Relaxed surfaces of Al4B2O9 (Cmc21)

Miller indices refer to the conventional cell with roughly a = 5.6 Å, b = 14.7 Å, c = 7.4 Å. A slab's termination, or an adsorbate's site, needn't be the most stable one. Unless it was free, the lattice is the bulk crystal's, which may come from another functional.

A (010) slab (16 Al, 8 B and 36 O atoms), relaxed in r2SCAN:
60
Lattice="5.4952 0 0 0 7.0903 0 0 0 29.3336" pbc="T T F"
O 1.559 4.344 7.118
O 3.936 4.344 7.118
B 2.748 4.942 7.38
Al 0 4.472 7.827
O 2.748 6.255 7.99
O 0 6.148 8.459
Al 1.405 0.017 9.016
Al 4.09 0.017 9.016
O 2.748 1.12 9.411
O 0 1.249 9.445
O 0 3.749 9.489
B 0 2.47 10.274
O 1.541 6.051 10.535
O 3.954 6.051 10.535
Al 0 5.169 10.603
Al 2.748 1.698 11.055
O 1.219 2.555 11.155
O 4.276 2.555 11.155
B 2.748 5.968 11.41
O 2.748 0.208 12.181
O 0 4.648 12.269
O 2.748 4.79 12.256
Al 1.344 3.596 12.766
Al 4.152 3.596 12.766
O 2.748 2.563 13.264
O 0 2.376 13.444
Al 2.748 0.902 13.8
B 0 1.331 14.278
O 1.218 4.32 14.624
O 4.277 4.32 14.624
O 1.218 0.775 14.709
O 4.277 0.775 14.709
B 0 4.877 15.055
Al 2.748 4.448 15.534
O 0 5.921 15.889
O 2.748 6.108 16.07
Al 1.344 0.051 16.568
Al 4.152 0.051 16.568
O 0 1.103 17.065
O 2.748 1.245 17.077
O 2.748 3.753 17.153
B 2.748 2.423 17.924
O 1.219 6.1 18.179
O 4.276 6.1 18.179
Al 2.748 5.244 18.279
Al 0 1.624 18.731
O 1.541 2.506 18.799
O 3.954 2.506 18.799
B 0 6.015 19.06
O 0 0.204 19.844
O 2.748 4.665 19.923
O 0 4.794 19.889
Al 1.405 3.562 20.317
Al 4.09 3.562 20.317
O 0 2.603 20.875
O 2.748 2.71 21.344
Al 0 0.926 21.506
B 2.748 1.397 21.953
O 1.559 0.799 22.215
O 3.936 0.799 22.215
